Relaxed structures from a DFT study of B on Ga's site at the threading mixed (a+c) dislocation in GaN (P63mc)

They can include metastable forms and reference structures, such as a clean host or a free molecule. Learned potentials proposed many of the starting structures, and made any amorphous part.

The defect in the dipole's cell (BGa335N336), relaxed in r2SCAN:
672
Lattice="19.2073 -19.3712 2.4399 18.9034 19.3712 -3.2153 0 0 10.3674" pbc="T T T"
N 16.954 11.994 -1.875
N 21.715 9.213 -1.768
N 20.17 11.984 -1.759
N 23.338 11.993 -1.785
N 15.472 14.845 -1.832
N 18.723 14.769 -1.671
Ga 13.68 10.16 -1.56
N 21.918 14.762 -1.639
N 17.444 17.575 -1.469
Ga 28.035 7.468 -1.45
N 20.621 17.537 -1.447
Ga 16.896 10.117 -1.281
Ga 26.451 10.168 -1.345
Ga 15.339 12.947 -1.333
Ga 24.92 7.421 -1.178
Ga 23.304 10.157 -1.167
Ga 24.938 12.916 -1.174
Ga 26.647 4.713 -1.1
Ga 18.553 7.348 -1.139
Ga 21.765 7.386 -1.076
Ga 20.119 10.132 -1.147
Ga 18.574 12.9 -1.136
Ga 21.775 12.907 -1.088
Ga 17.152 15.705 -1.02
Ga 20.347 4.611 -0.906
Ga 23.529 4.645 -0.927
Ga 20.356 15.675 -0.948
Ga 28.59 2.102 -0.809
Ga 35.296 1.014 -0.693
Ga 32.149 1.322 -0.702
Ga 25.459 1.913 -0.687
Ga 19.075 18.46 -0.738
Ga 19.144 1.821 -0.616
Ga 22.303 1.865 -0.625
Ga 30.303 -0.51 -0.517
N 32.55 4.98 -0.432
Ga 21.06 -0.929 -0.29
Ga 24.221 -0.89 -0.322
Ga 27.357 -0.805 -0.35
Ga 34.105 3.865 -0.276
N 7.074 4.639 -0.288
Ga 12.846 0.538 -0.121
N 10.347 4.573 -0.117
N 8.86 7.394 -0.07
Ga 26.215 -3.634 0.015
Ga 9.875 0.839 0.031
Ga 3.549 0.921 0.034
Ga 6.721 0.91 0.033
N 31.319 -4.397 0.11
N 10.523 10.205 0.09
Ga 29.493 -3.567 0.227
N 12.118 7.322 0.213
Ga 16.793 -3.801 0.33
Ga 5.434 3.693 0.252
Ga 8.647 3.662 0.326
N 29.558 4.843 0.349
N 13.708 4.408 0.397
Ga 7.207 6.466 0.446
N 13.723 10.176 0.413
N 27.993 7.478 0.494
Ga 11.921 3.573 0.554
Ga 10.426 6.41 0.633
N 15.331 7.28 0.588
N 26.41 10.185 0.6
N 15.374 12.967 0.635
Ga 31.276 -6.299 0.716
N 12.203 -4.773 0.746
Ga 31.231 4.173 0.732
N 16.919 10.121 0.685
N 26.62 4.689 0.844
N 18.571 7.328 0.825
N 24.901 7.417 0.768
N 20.119 10.133 0.811
N 23.283 10.165 0.783
N 18.573 12.916 0.825
N 24.895 12.946 0.775
N 10.645 -7.435 0.913
Ga 15.4 -6.588 0.857
N 17.137 4.502 0.932
N 21.768 7.373 0.879
Ga 12.082 9.202 0.858
N 21.751 12.927 0.866
N 17.131 15.727 0.94
N 33.473 -1.652 0.972
N 23.539 4.62 1.026
Ga 13.672 6.285 1.012
Ga 29.62 6.635 0.993
N 20.321 15.704 1.009
Ga 13.853 -9.27 1.119
N 28.636 2.032 1.137
N 20.374 4.579 1.055
Ga 28.021 9.284 1.108
Ga 13.697 12.05 1.061
Ga 13.846 -4.065 1.204
Ga 33.122 -3.534 1.222
N 32.202 1.351 1.236
Ga 15.279 9.17 1.183
N 19.033 18.494 1.216
N 7.55 -7.386 1.254
N 9.223 -4.666 1.281
N 35.332 1.04 1.265
N 19.172 1.778 1.343
N 22.336 1.832 1.332
N 25.495 1.875 1.269
Ga 26.512 6.534 1.349
Ga 16.935 11.98 1.34
Ga 12.279 -6.584 1.362
N 30.292 -0.546 1.395
N 16.014 1.63 1.36
Ga 16.957 6.398 1.405
Ga 18.514 9.198 1.403
Ga 24.883 9.249 1.363
Ga 23.34 11.992 1.449
Ga 15.453 14.799 1.375
Ga 10.692 -9.232 1.543
N 6.156 -4.608 1.501
Ga 28.237 3.867 1.465
Ga 23.381 6.479 1.535
Ga 21.721 9.224 1.463
Ga 20.158 11.977 1.467
N 11.198 -1.987 1.572
N 24.248 -0.926 1.632
N 27.377 -0.853 1.599
Ga 15.622 3.502 1.599
Ga 20.197 6.449 1.555
Ga 18.7 14.747 1.55
Ga 21.899 14.748 1.59
N 8.052 -1.851 1.686
N 14.762 -1.367 1.712
N 17.907 -1.06 1.731
N 21.086 -0.967 1.667
Ga 35.14 -0.835 1.704
Ga 25.157 3.737 1.695
N 34.102 3.908 1.695
Ga 9.164 -6.503 1.801
N 4.888 -1.833 1.754
Ga 32.113 -0.551 1.836
N 12.831 0.568 1.808
Ga 18.822 3.65 1.751
Ga 22.011 3.698 1.777
Ga 17.421 17.542 1.755
Ga 20.591 17.517 1.78
Ga 10.829 -3.824 1.864
N 23.037 -3.712 1.945
N 19.878 -3.749 2.027
N 26.245 -3.674 1.977
N 3.58 0.943 1.99
N 6.747 0.938 1.988
N 9.891 0.88 1.983
Ga 23.971 0.95 2.048
Ga 27.154 1.038 1.973
Ga 30.335 1.482 1.963
Ga 33.826 2.054 2.023
N 23.064 -14.725 2.109
Ga 7.762 -3.709 2.141
Ga 17.674 0.827 2.112
Ga 20.81 0.909 2.084
N 19.894 -14.715 2.166
N 24.827 -11.969 2.244
N 21.626 -6.485 2.191
N 24.82 -6.459 2.168
N 29.512 -3.569 2.171
N 5.463 3.718 2.21
N 16.777 -14.624 2.336
N 21.631 -11.977 2.26
N 23.271 -9.224 2.257
N 26.488 -9.199 2.313
N 28.058 -6.403 2.313
N 16.773 -3.88 2.267
Ga 4.625 -3.691 2.252
Ga 29.044 -1.675 2.323
Ga 14.652 0.575 2.256
N 8.68 3.697 2.288
N 18.48 -11.955 2.426
N 20.097 -9.241 2.362
N 18.478 -6.532 2.382
Ga 19.558 -1.885 2.445
Ga 22.72 -1.841 2.385
Ga 25.884 -1.791 2.371
Ga 12.876 -1.402 2.414
Ga 9.7 -1.004 2.389
Ga 6.513 -0.931 2.448
N 7.231 6.487 2.406
Ga 19.576 -18.438 2.487
Ga 16.392 -2.034 2.542
Ga 3.338 -0.922 2.476
N 11.956 3.594 2.513
N 31.106 3.733 2.524
N 16.944 -9.239 2.634
N 10.463 6.429 2.6
Ga 21.462 -15.682 2.702
N 31.342 -6.297 2.693
Ga 21.495 -4.622 2.692
Ga 24.671 -4.585 2.662
Ga 11.558 1.698 2.715
Ga 2.026 1.849 2.71
Ga 5.199 1.849 2.7
Ga 8.376 1.816 2.721
Ga 18.313 -15.663 2.789
Ga 23.219 -12.909 2.841
N 15.355 -11.885 2.792
Ga 23.239 -7.372 2.842
N 15.343 -6.552 2.795
Ga 27.926 -4.502 2.781
N 12.118 9.195 2.831
Ga 20.061 -12.917 2.926
Ga 21.697 -10.154 2.934
Ga 24.873 -10.128 2.905
Ga 26.442 -7.33 2.893
Ga 18.391 -4.68 2.867
Ga 7.093 4.612 2.933
Ga 32.694 4.689 2.902
N 29.591 6.508 2.931
Ga 28.083 -10.116 3.028
Ga 20.091 -7.408 2.956
N 13.727 -3.774 3.021
N 13.737 6.296 2.99
N 27.983 9.231 3.047
N 13.718 12.061 3.034
Ga 18.556 -10.157 3.124
N 13.791 -9.227 3.059
Ga 29.677 -7.277 3.128
Ga 10.355 4.529 3.096
Ga 8.848 7.376 3.146
Ga 16.945 -12.868 3.171
N 33.111 -3.526 3.178
N 15.31 9.168 3.156
N 12.194 -11.856 3.279
Ga 16.974 -7.43 3.252
N 12.215 -6.521 3.301
Ga 15.319 -4.715 3.347
Ga 31.363 -4.431 3.338
N 26.467 6.487 3.291
N 24.859 9.229 3.309
Ga 10.489 10.189 3.302
N 16.956 11.99 3.308
N 15.481 14.833 3.346
N 28.156 3.772 3.402
N 16.984 6.377 3.372
Ga 12.079 7.295 3.423
N 18.529 9.192 3.365
N 21.716 9.213 3.417
N 20.171 11.983 3.425
N 23.338 11.993 3.399
Ga 15.432 -10.111 3.489
N 10.636 -9.194 3.485
N 15.544 3.519 3.532
N 20.189 6.425 3.512
N 23.352 6.447 3.486
N 18.723 14.769 3.513
N 21.917 14.762 3.545
N 25.097 3.684 3.644
Ga 13.756 4.416 3.638
Ga 13.679 10.159 3.623
Ga 13.86 -12.692 3.674
Ga 13.843 -7.433 3.703
N 9.103 -6.459 3.744
N 35.1 -0.816 3.654
N 18.777 3.621 3.709
N 21.962 3.656 3.732
Ga 29.812 4.694 3.652
Ga 28.073 7.43 3.729
N 20.615 17.539 3.738
N 17.433 17.573 3.715
N 10.734 -3.738 3.8
N 32.098 -0.519 3.78
Ga 15.298 7.286 3.798
Ga 26.462 10.154 3.841
Ga 12.265 -10.077 3.938
N 27.072 0.972 3.932
N 30.227 1.319 3.881
Ga 16.897 10.114 3.903
Ga 15.342 12.939 3.852
Ga 12.351 -4.722 3.992
N 20.754 0.86 4.037
N 23.904 0.895 4.003
N 33.819 2.103 3.964
Ga 18.555 7.348 4.045
Ga 24.93 7.421 4.006
Ga 20.12 10.132 4.037
Ga 23.307 10.156 4.017
Ga 18.575 12.899 4.048
Ga 24.941 12.912 4.01
N 7.697 -3.659 4.088
N 17.623 0.787 4.061
Ga 17.09 4.553 4.145
Ga 26.649 4.718 4.088
Ga 21.769 7.386 4.108
Ga 21.776 12.907 4.096
Ga 10.707 -7.404 4.161
N 4.576 -3.654 4.204
Ga 33.456 -1.711 4.163
N 14.615 0.548 4.189
Ga 17.152 15.704 4.165
Ga 20.355 15.676 4.236
N 22.669 -1.892 4.34
N 25.836 -1.849 4.327
N 28.975 -1.767 4.286
N 12.82 -1.324 4.35
N 9.641 -0.952 4.349
Ga 20.347 4.612 4.278
Ga 23.529 4.646 4.258
N 19.609 -18.416 4.447
N 19.506 -1.939 4.401
N 3.289 -0.884 4.43
N 6.456 -0.886 4.404
Ga 28.575 2.088 4.378
Ga 19.066 18.461 4.446
Ga 7.575 -7.384 4.498
Ga 9.251 -4.687 4.526
N 16.388 -2.113 4.493
Ga 35.287 0.989 4.503
Ga 32.125 1.387 4.458
Ga 25.456 1.912 4.491
N 21.444 -4.662 4.645
N 24.643 -4.62 4.622
Ga 30.331 -0.519 4.592
Ga 15.988 1.708 4.582
Ga 19.143 1.821 4.567
Ga 22.303 1.865 4.558
N 21.487 -15.66 4.656
N 18.335 -15.638 4.738
Ga 6.148 -4.622 4.737
N 11.495 1.782 4.674
N 1.98 1.886 4.665
N 5.157 1.888 4.656
N 8.338 1.864 4.678
N 23.231 -12.891 4.796
N 23.22 -7.386 4.797
N 18.312 -4.74 4.813
N 27.918 -4.553 4.751
Ga 11.144 -2.07 4.806
Ga 27.364 -0.806 4.826
N 32.576 4.762 4.82
N 20.055 -12.897 4.875
N 21.684 -10.149 4.885
N 24.881 -10.123 4.863
N 20.045 -7.426 4.904
N 26.448 -7.345 4.857
Ga 8.019 -1.882 4.913
Ga 14.731 -1.286 4.95
Ga 21.061 -0.928 4.894
Ga 24.222 -0.889 4.861
N 7.076 4.64 4.895
N 28.109 -10.115 4.995
Ga 4.858 -1.853 4.982
Ga 17.884 -0.999 4.953
Ga 34.228 3.788 4.979
N 16.909 -12.838 5.107
N 18.518 -10.155 5.069
N 29.716 -7.291 5.103
Ga 12.846 0.539 5.062
N 10.348 4.574 5.067
N 8.86 7.395 5.114
Ga 18.069 -17.495 5.201
N 16.9 -7.47 5.196
Ga 23.011 -3.679 5.172
Ga 26.213 -3.635 5.198
Ga 9.875 0.84 5.215
Ga 3.55 0.92 5.219
Ga 6.721 0.911 5.217
Ga 23.097 -14.753 5.337
N 15.199 -4.811 5.285
N 31.319 -4.398 5.289
Ga 19.862 -3.712 5.26
N 10.524 10.205 5.274
Ga 19.942 -14.754 5.398
N 15.361 -10.159 5.432
Ga 21.624 -6.462 5.424
Ga 24.801 -6.434 5.393
Ga 29.483 -3.559 5.397
Ga 5.437 3.694 5.436
N 12.118 7.322 5.397
Ga 16.838 -14.698 5.543
Ga 21.658 -11.992 5.493
Ga 24.835 -11.98 5.469
Ga 23.275 -9.217 5.487
Ga 26.473 -9.195 5.535
Ga 28.021 -6.384 5.532
Ga 16.792 -3.8 5.514
Ga 8.648 3.662 5.509
N 13.775 -12.831 5.585
Ga 20.121 -9.238 5.599
N 13.765 -7.479 5.643
Ga 18.496 -6.51 5.626
N 13.709 4.408 5.581
N 29.76 4.658 5.605
Ga 7.207 6.467 5.629
N 13.724 10.175 5.596
Ga 18.527 -11.985 5.667
Ga 11.921 3.573 5.738
N 28.038 7.422 5.664
Ga 10.426 6.41 5.817
N 15.332 7.279 5.772
N 26.43 10.162 5.784
N 15.375 12.968 5.82
N 12.21 -10.145 5.877
Ga 16.99 -9.266 5.887
Ga 31.274 -6.301 5.896
N 12.201 -4.772 5.931
N 16.92 10.121 5.869
Ga 15.413 -11.973 6.049
Ga 15.4 -6.586 6.04
N 26.649 4.674 6.03
N 18.573 7.328 6.009
N 24.92 7.406 5.953
Ga 12.082 9.201 6.042
N 20.122 10.132 5.995
N 23.291 10.16 5.967
N 18.574 12.917 6.008
N 21.754 12.925 6.05
N 24.903 12.936 5.959
N 10.644 -7.44 6.1
N 33.467 -1.673 6.136
N 17.138 4.501 6.116
Ga 29.667 6.512 6.13
N 21.774 7.371 6.063
N 17.129 15.731 6.126
Ga 31.463 3.864 6.157
N 20.377 4.579 6.239
N 23.548 4.618 6.21
Ga 13.673 6.285 6.196
Ga 13.699 12.047 6.245
N 20.321 15.704 6.193
Ga 13.852 -9.267 6.301
N 31.964 1.892 6.328
N 28.606 1.966 6.33
Ga 28.043 9.239 6.281
N 7.553 -7.394 6.441
Ga 13.845 -4.063 6.391
Ga 33.115 -3.582 6.375
N 25.483 1.869 6.45
Ga 15.28 9.169 6.367
N 19.035 18.497 6.4
Ga 12.311 -11.94 6.548
Ga 12.278 -6.584 6.547
N 9.222 -4.668 6.466
N 30.331 -0.573 6.542
N 35.252 1.024 6.465
N 16.014 1.629 6.544
N 19.171 1.777 6.527
N 22.332 1.831 6.515
Ga 26.537 6.52 6.532
Ga 24.893 9.241 6.545
Ga 16.936 11.98 6.525
Ga 28.273 3.823 6.606
Ga 16.958 6.398 6.589
Ga 18.516 9.197 6.587
Ga 21.725 9.223 6.646
Ga 23.344 11.989 6.632
Ga 15.451 14.802 6.563
Ga 10.701 -9.243 6.729
N 6.156 -4.611 6.685
Ga 20.201 6.449 6.738
Ga 23.39 6.476 6.717
Ga 20.159 11.976 6.651
Ga 18.7 14.748 6.735
N 11.196 -1.986 6.756
N 24.249 -0.927 6.817
N 27.38 -0.859 6.782
Ga 15.623 3.501 6.783
N 34.24 3.855 6.832
Ga 21.9 14.747 6.773
N 8.051 -1.851 6.87
N 4.886 -1.833 6.938
N 14.76 -1.369 6.897
N 17.905 -1.062 6.915
N 21.085 -0.968 6.851
Ga 35.127 -0.839 6.894
Ga 18.824 3.65 6.935
Ga 25.17 3.734 6.877
Ga 17.425 17.547 6.941
Ga 9.165 -6.507 6.986
Ga 10.828 -3.825 7.048
N 12.83 0.569 6.992
Ga 22.015 3.698 6.96
Ga 20.592 17.518 6.964
N 23.036 -3.714 7.129
Ga 32.059 -0.853 7.094
Ga 30.26 1.311 7.113
N 18.018 -17.456 7.158
N 19.875 -3.754 7.212
N 26.244 -3.678 7.16
N 3.571 0.943 7.175
N 6.745 0.938 7.172
N 9.89 0.88 7.167
Ga 23.962 0.949 7.233
Ga 27.12 1.027 7.169
Ga 33.749 2.14 7.241
N 19.908 -14.716 7.344
N 23.068 -14.725 7.292
Ga 7.762 -3.71 7.325
N 29.504 -3.557 7.339
Ga 17.673 0.825 7.296
Ga 20.807 0.908 7.268
N 21.631 -11.977 7.444
N 24.828 -11.969 7.427
N 23.27 -9.224 7.441
N 21.624 -6.487 7.375
N 24.819 -6.461 7.351
Ga 4.626 -3.692 7.436
Ga 14.652 0.574 7.44
N 5.466 3.718 7.393
N 16.816 -14.628 7.471
N 20.093 -9.244 7.546
N 26.488 -9.199 7.497
N 28.06 -6.402 7.497
N 16.772 -3.884 7.451
Ga 29.018 -1.687 7.516
N 8.681 3.697 7.472
N 18.476 -11.961 7.611
N 18.472 -6.542 7.569
Ga 19.557 -1.888 7.63
Ga 22.72 -1.843 7.569
Ga 25.88 -1.798 7.554
Ga 12.873 -1.399 7.597
Ga 9.698 -1.004 7.573
Ga 6.511 -0.932 7.632
N 7.232 6.487 7.59
Ga 19.579 -18.444 7.68
Ga 16.39 -2.038 7.726
Ga 3.334 -0.922 7.66
N 11.957 3.594 7.697
N 16.93 -9.264 7.828
Ga 24.67 -4.587 7.847
N 10.463 6.429 7.784
Ga 21.47 -15.683 7.887
N 31.343 -6.299 7.875
Ga 21.493 -4.624 7.877
Ga 11.557 1.698 7.899
Ga 5.195 1.85 7.883
Ga 8.375 1.816 7.905
Ga 2.012 1.851 7.891
Ga 18.334 -15.663 7.979
Ga 23.22 -12.909 8.025
N 15.313 -11.96 7.998
Ga 23.238 -7.373 8.026
N 15.341 -6.562 7.978
Ga 27.928 -4.501 7.964
N 31.312 4.173 8.009
N 12.118 9.196 8.015
Ga 20.061 -12.919 8.11
Ga 21.696 -10.154 8.118
Ga 24.873 -10.128 8.089
Ga 20.089 -7.411 8.141
Ga 26.442 -7.33 8.077
Ga 18.388 -4.687 8.052
Ga 7.094 4.611 8.117
N 29.52 6.581 8.068
Ga 28.083 -10.116 8.212
N 13.792 -9.243 8.239
N 13.728 -3.782 8.209
N 13.736 6.296 8.174
N 27.97 9.253 8.224
N 13.719 12.063 8.218
Ga 18.553 -10.164 8.311
Ga 29.678 -7.277 8.313
N 33.112 -3.526 8.342
Ga 10.355 4.529 8.28
Ga 8.848 7.377 8.33
N 15.31 9.169 8.339
Ga 16.941 -12.892 8.354
Ga 16.966 -7.449 8.438
N 12.261 -11.93 8.496
N 12.217 -6.532 8.486
Ga 15.318 -4.725 8.531
Ga 31.386 -4.446 8.538
N 28.15 3.752 8.546
B 32.244 5.116 8.468
N 26.457 6.485 8.479
N 18.528 9.193 8.549
N 24.856 9.23 8.493
Ga 10.489 10.19 8.486
N 16.983 6.377 8.555
Ga 12.079 7.295 8.607
Ga 15.408 -10.17 8.669
N 10.653 -9.224 8.668
N 15.544 3.519 8.716
N 20.187 6.425 8.696
N 23.346 6.445 8.668
N 35.102 -0.803 8.844
N 25.097 3.681 8.825
Ga 13.756 4.416 8.821
Ga 29.689 4.816 8.794
Ga 13.847 -12.926 8.898
Ga 13.843 -7.45 8.886
N 9.111 -6.472 8.928
N 18.777 3.62 8.893
N 21.962 3.655 8.915
N 10.735 -3.743 8.983
N 32.086 -0.569 8.95
Ga 15.298 7.286 8.982
Ga 12.282 -10.127 9.104
N 27.082 0.977 9.126
N 30.258 1.332 9.056
Ga 12.35 -4.731 9.175
N 17.623 0.787 9.245
N 20.755 0.859 9.221
N 23.907 0.895 9.188
N 33.79 2.129 9.187
Ga 10.713 -7.427 9.341
N 7.7 -3.665 9.271
Ga 17.09 4.553 9.329
N 4.579 -3.658 9.388
Ga 33.488 -1.71 9.397
N 14.615 0.548 9.373
N 22.668 -1.893 9.523
N 25.834 -1.849 9.509
N 28.97 -1.759 9.464
N 12.82 -1.325 9.533
N 9.642 -0.955 9.533
N 19.584 -18.413 9.636
N 19.506 -1.941 9.584
N 3.29 -0.885 9.614
N 6.458 -0.888 9.587
Ga 7.584 -7.4 9.678
Ga 9.254 -4.696 9.708
N 16.388 -2.114 9.677
N 21.497 -15.66 9.84
N 21.444 -4.663 9.829
N 24.645 -4.619 9.807
Ga 15.988 1.708 9.766
N 1.979 1.888 9.846
N 5.157 1.888 9.839
N 18.362 -15.629 9.924
Ga 6.152 -4.628 9.92
N 27.923 -4.549 9.936
N 11.495 1.781 9.858
N 8.338 1.863 9.862
N 23.232 -12.891 9.98
N 24.881 -10.122 10.047
N 23.22 -7.386 9.981
N 26.448 -7.344 10.04
N 18.311 -4.745 9.998
Ga 11.146 -2.074 9.989
N 20.056 -12.896 10.06
N 21.682 -10.148 10.069
N 20.044 -7.428 10.088
Ga 8.021 -1.886 10.096
Ga 14.731 -1.286 10.133
Ga 17.884 -0.999 10.136
N 28.109 -10.114 10.178
Ga 4.859 -1.855 10.165
N 16.905 -12.847 10.298
N 18.516 -10.158 10.254
N 29.717 -7.291 10.287
Ga 18.022 -17.48 10.367
N 16.894 -7.483 10.381
Ga 19.861 -3.715 10.443
Ga 23.011 -3.68 10.356
Ga 23.1 -14.753 10.522
N 15.202 -4.814 10.469
Ga 19.95 -14.755 10.583
N 15.337 -10.201 10.612
Ga 21.623 -6.463 10.608
Ga 24.801 -6.433 10.577
Ga 21.657 -11.991 10.676
Ga 24.835 -11.98 10.653
Ga 23.274 -9.216 10.671
Ga 26.473 -9.195 10.719
Ga 28.022 -6.383 10.716
Ga 16.827 -14.709 10.751
Ga 18.521 -11.989 10.848
Ga 20.118 -9.239 10.783
N 13.769 -7.483 10.827
Ga 18.492 -6.518 10.807
N 13.738 -13.002 10.927
N 12.211 -10.129 11.044
Ga 16.972 -9.287 11.06
Ga 15.386 -12.022 11.232
Ga 12.234 -11.896 11.713
N 18.016 -17.445 12.326
